Relaxed structures from a DFT study of the reaction SiH2Cl2(g) → SiHCl2* + H* (dissociative adsorption) at two neighbouring atoms of a step's edge (bare C and bare C) on otherwise H-covered 4H-SiC(0001) with bilayer steps

They can include metastable forms and reference structures, such as a clean host or a free molecule. Learned potentials proposed many of the starting structures, and made any amorphous part.

A slab (C80Cl2H64Si81, net moment 2 μB), relaxed in r2SCAN+rVV10 with the first 96 atoms held:
227
Lattice="12.2996 0 0 0 21.3035 0 0 0 22.5" pbc="T T F"
H 0 1.775 6
H 3.075 1.775 6
H 6.15 1.775 6
H 9.225 1.775 6
H 1.537 4.438 6
H 4.612 4.438 6
H 7.687 4.438 6
H 10.762 4.438 6
H 0 7.101 6
H 3.075 7.101 6
H 6.15 7.101 6
H 9.225 7.101 6
H 1.537 9.764 6
H 4.612 9.764 6
H 7.687 9.764 6
H 10.762 9.764 6
H 0 12.427 6
H 3.075 12.427 6
H 6.15 12.427 6
H 9.225 12.427 6
H 1.537 15.09 6
H 4.612 15.09 6
H 7.687 15.09 6
H 10.762 15.09 6
H 0 17.753 6
H 3.075 17.753 6
H 6.15 17.753 6
H 9.225 17.753 6
H 1.537 20.416 6
H 4.612 20.416 6
H 7.687 20.416 6
H 10.762 20.416 6
C 0 1.775 7.08
C 3.075 1.775 7.08
C 6.15 1.775 7.08
C 9.225 1.775 7.08
C 1.537 4.438 7.08
C 4.612 4.438 7.08
C 7.687 4.438 7.08
C 10.762 4.438 7.08
C 0 7.101 7.08
C 3.075 7.101 7.08
C 6.15 7.101 7.08
C 9.225 7.101 7.08
C 1.537 9.764 7.08
C 4.612 9.764 7.08
C 7.687 9.764 7.08
C 10.762 9.764 7.08
C 0 12.427 7.08
C 3.075 12.427 7.08
C 6.15 12.427 7.08
C 9.225 12.427 7.08
C 1.537 15.09 7.08
C 4.612 15.09 7.08
C 7.687 15.09 7.08
C 10.762 15.09 7.08
C 0 17.753 7.08
C 3.075 17.753 7.08
C 6.15 17.753 7.08
C 9.225 17.753 7.08
C 1.537 20.416 7.08
C 4.612 20.416 7.08
C 7.687 20.416 7.08
C 10.762 20.416 7.08
Si 0 0 7.707
Si 3.075 0 7.707
Si 6.15 0 7.707
Si 9.225 0 7.707
Si 1.537 2.663 7.707
Si 4.612 2.663 7.707
Si 7.687 2.663 7.707
Si 10.762 2.663 7.707
Si 0 5.326 7.707
Si 3.075 5.326 7.707
Si 6.15 5.326 7.707
Si 9.225 5.326 7.707
Si 1.537 7.989 7.707
Si 4.612 7.989 7.707
Si 7.687 7.989 7.707
Si 10.762 7.989 7.707
Si 0 10.652 7.707
Si 3.075 10.652 7.707
Si 6.15 10.652 7.707
Si 9.225 10.652 7.707
Si 1.537 13.315 7.707
Si 4.612 13.315 7.707
Si 7.687 13.315 7.707
Si 10.762 13.315 7.707
Si 0 15.978 7.707
Si 3.075 15.978 7.707
Si 6.15 15.978 7.707
Si 9.225 15.978 7.707
Si 1.537 18.641 7.707
Si 4.612 18.641 7.707
Si 7.687 18.641 7.707
Si 10.762 18.641 7.707
C 0 0.006 9.546
C 3.075 0.007 9.546
C 6.15 0.007 9.546
C 9.225 0.007 9.546
C 1.537 2.65 9.578
C 10.762 2.65 9.578
C 4.612 2.651 9.579
C 7.688 2.65 9.579
C 0 5.298 9.602
C 3.075 5.298 9.603
C 6.15 5.298 9.604
C 9.225 5.298 9.603
C 1.538 7.97 9.604
C 4.613 7.963 9.6
C 7.687 7.963 9.599
C 10.762 7.969 9.604
C 0 10.645 9.609
C 3.073 10.646 9.606
C 6.15 10.647 9.604
C 9.227 10.646 9.607
C 1.538 13.32 9.596
C 4.613 13.32 9.597
C 7.686 13.32 9.597
C 10.761 13.32 9.597
C 0 15.994 9.6
C 3.075 15.994 9.599
C 6.15 15.994 9.6
C 9.225 15.994 9.599
C 1.538 18.677 9.649
C 4.613 18.677 9.65
C 7.687 18.677 9.65
C 10.762 18.677 9.649
Si 0 1.756 10.172
Si 3.075 1.756 10.172
Si 6.15 1.757 10.172
Si 9.225 1.756 10.172
Si 1.537 4.4 10.231
Si 4.612 4.401 10.232
Si 7.688 4.401 10.232
Si 10.763 4.4 10.231
Si 0 7.066 10.235
Si 3.074 7.068 10.239
Si 6.15 7.067 10.24
Si 9.226 7.067 10.238
Si 1.537 9.746 10.245
Si 10.763 9.745 10.245
Si 4.612 9.754 10.23
Si 7.688 9.754 10.23
Si 0 12.43 10.207
Si 3.076 12.429 10.21
Si 6.149 12.428 10.208
Si 9.223 12.428 10.212
Si 1.538 15.101 10.215
Si 4.612 15.101 10.216
Si 7.687 15.101 10.216
Si 10.762 15.101 10.215
Si 0 17.771 10.245
Si 3.075 17.771 10.245
Si 6.15 17.771 10.245
Si 9.225 17.771 10.245
Si 1.538 20.496 10.257
Si 4.613 20.497 10.257
Si 7.687 20.497 10.257
Si 10.762 20.496 10.257
H 6.15 12.439 11.7
H 9.215 12.449 11.704
H 0 12.463 11.699
H 3.08 12.45 11.702
H 1.538 15.093 11.705
H 4.61 15.093 11.705
H 7.689 15.095 11.705
H 10.762 15.094 11.705
H 0 17.736 11.736
H 3.075 17.735 11.736
H 6.15 17.734 11.737
H 9.225 17.735 11.736
C 0 1.586 12.048
C 3.075 1.587 12.048
C 6.15 1.589 12.048
C 9.225 1.587 12.048
C 1.536 4.292 12.118
C 4.611 4.294 12.12
C 7.689 4.294 12.12
C 10.764 4.292 12.118
C 0 6.993 12.122
C 3.068 6.99 12.129
C 6.15 6.981 12.132
C 9.233 6.989 12.129
C 4.609 9.506 12.061
C 7.693 9.502 12.06
C 1.533 9.644 12.121
C 10.768 9.643 12.121
Si 1.538 0.518 12.347
Si 4.613 0.519 12.347
Si 7.687 0.519 12.347
Si 10.762 0.518 12.347
H 1.528 10.658 12.543
H 10.773 10.658 12.543
Si 0 3.36 12.72
Si 3.074 3.362 12.721
Si 6.15 3.364 12.721
Si 9.226 3.361 12.721
Si 1.532 6.082 12.739
Si 4.606 6.084 12.744
Si 7.694 6.083 12.744
Si 10.769 6.081 12.739
Si 0.001 8.771 12.752
Si 3.063 8.781 12.762
Si 6.151 8.785 12.767
Si 9.239 8.78 12.762
H 1.538 21.201 13.698
H 4.613 21.202 13.699
H 7.687 21.202 13.698
H 10.762 21.201 13.698
H 4.535 11.872 13.845
H 6.956 11.498 13.995
H 0 3.348 14.21
H 3.073 3.35 14.211
H 9.227 3.35 14.211
H 6.15 3.352 14.211
H 1.528 6.088 14.231
H 4.604 6.09 14.235
H 7.696 6.09 14.235
H 10.772 6.088 14.23
H 0.001 8.771 14.242
H 3.082 8.793 14.251
H 6.147 8.804 14.257
H 9.22 8.791 14.251
Cl 6.107 14.199 14.478
Si 5.783 12.185 14.566
Cl 5.571 11.595 16.508
